Relaxed structures from a DFT study of these cases:
- solid Ir(C5H7O3)3 (C5H7O3 has SMILES COC(=O)C=C(C)[O-]); molecular crystal, 2 formula units per primitive cell, hypothetical packing copied from the Al analogue
- gaseous Ir(C5H7O3)3 (C5H7O3 has SMILES COC(=O)C=C(C)[O-]); 2 formula units per primitive cell, hypothetical packing copied from the Al analogue

They can include metastable forms, forms that only their symmetry keeps from distorting, and reference structures, such as a clean host or a free molecule. Many lattices were held, and may come from another functional.

The crystal (Ir(C5H7O3)3), relaxed in rev-vdW-DF2 with the lattice free:
{"group": "P-1", "cell": {"a": 6.073, "b": 10.008, "c": 15.158, "alpha": 90.12, "beta": 91.62, "gamma": 100.67}, "sites": [["C", "2i", 0.0425, 0.988, 0.6269], ["C", "2i", 0.099, 0.2991, 0.0333], ["C", "2i", 0.1147, 0.3804, 0.7328], ["C", "2i", 0.1889, 0.9878, 0.1566], ["C", "2i", 0.2305, 0.6653, 0.351], ["C", "2i", 0.2436, 0.7862, 0.8951], ["C", "2i", 0.2488, 0.337, 0.494], ["C", "2i", 0.2632, 0.3297, 0.7921], ["C", "2i", 0.3011, 0.8386, 0.6061], ["C", "2i", 0.3851, 0.1038, 0.1646], ["C", "2i", 0.3995, 0.6651, 0.1072], ["C", "2i", 0.4127, 0.3035, 0.4284], ["C", "2i", 0.4335, 0.8914, 0.8904], ["C", "2i", 0.4608, 0.4031, 0.8298], ["C", "2i", 0.4693, 0.8009, 0.554], ["H", "2i", 0.0332, 0.026, 0.1678], ["H", "2i", 0.0414, 0.9485, 0.4167], ["H", "2i", 0.0544, 0.3899, 0.0017], ["H", "2i", 0.0791, 0.0963, 0.3466], ["H", "2i", 0.0995, 0.3596, 0.4583], ["H", "2i", 0.1332, 0.0488, 0.6816], ["H", "2i", 0.1667, 0.6489, 0.4181], ["H", "2i", 0.178, 0.9377, 0.0917], ["H", "2i", 0.1805, 0.3268, 0.098], ["H", "2i", 0.1994, 0.2532, 0.5403], ["H", "2i", 0.2036, 0.9116, 0.2079], ["H", "2i", 0.2075, 0.2534, 0.9904], ["H", "2i", 0.215, 0.2229, 0.8098], ["H", "2i", 0.2251, 0.6492, 0.1291], ["H", "2i", 0.2721, 0.5706, 0.3256], ["H", "2i", 0.3242, 0.4284, 0.5328], ["H", "2i", 0.3769, 0.7481, 0.3516], ["H", "2i", 0.3963, 0.6183, 0.041], ["H", "2i", 0.4391, 0.9751, 0.9371], ["H", "2i", 0.4642, 0.7746, 0.1021], ["H", "2i", 0.4912, 0.1396, 0.5055], ["Ir", "2i", 0.3848, 0.6525, 0.7435], ["O", "2i", 0.0655, 0.7127, 0.2939], ["O", "2i", 0.1001, 0.8048, 0.9586], ["O", "2i", 0.1298, 0.5005, 0.7025], ["O", "2i", 0.1941, 0.6777, 0.8487], ["O", "2i", 0.2024, 0.9383, 0.5717], ["O", "2i", 0.2304, 0.7898, 0.68], ["O", "2i", 0.3643, 0.1919, 0.2255], ["O", "2i", 0.4291, 0.381, 0.3593], ["O", "2i", 0.4554, 0.4696, 0.183]]}

A free molecule (15 C, 21 H, 1 Ir and 9 O atoms), relaxed in rev-vdW-DF2:
46
pbc="F F F"
H 3.272 -0.19 2.868
H -3.433 -2.633 0.499
H -0.313 3.436 -2.658
H 3.283 -4.219 1.218
H 2.62 -3.28 -0.173
H 1.525 -3.818 1.138
H -2.118 -1.306 -3.465
H -2.614 -3.016 -3.759
H -0.968 -2.635 -3.126
H 3.552 1.777 -3.78
H 2.695 0.294 -3.21
H 3.499 1.367 -2.023
H 1.464 2.583 3.769
H 2.506 3.155 2.456
H 3.149 1.984 3.651
H -3.421 -0.653 3.301
H -2.251 -1.93 3.67
H -3.749 -2.333 2.773
H -3.46 2.92 -1.327
H -2.382 4.204 -1.96
H -2.634 4.006 -0.197
O 2.863 -2.288 1.661
O -2.591 -2.496 -1.802
O 1.764 2.151 -2.907
O 1.126 -1.346 0.601
O -1.054 -0.997 -1.156
O 1.128 0.79 -1.242
O 0.726 1.491 1.493
O -1.294 -0.396 1.774
O -1.53 1.619 -0.124
C 2.07 -1.209 1.45
C -2.028 -1.75 -0.82
C 0.851 1.804 -1.967
C 2.414 -0.072 2.209
C -2.609 -1.923 0.453
C -0.294 2.627 -1.93
C 1.764 1.161 2.197
C -2.237 -1.275 1.63
C -1.375 2.505 -1.059
C 2.543 -3.475 0.906
C -2.028 -2.346 -3.122
C 2.952 1.337 -2.976
C 2.263 2.278 3.076
C -2.967 -1.577 2.913
C -2.525 3.474 -1.154
Ir -0.153 0.198 0.23
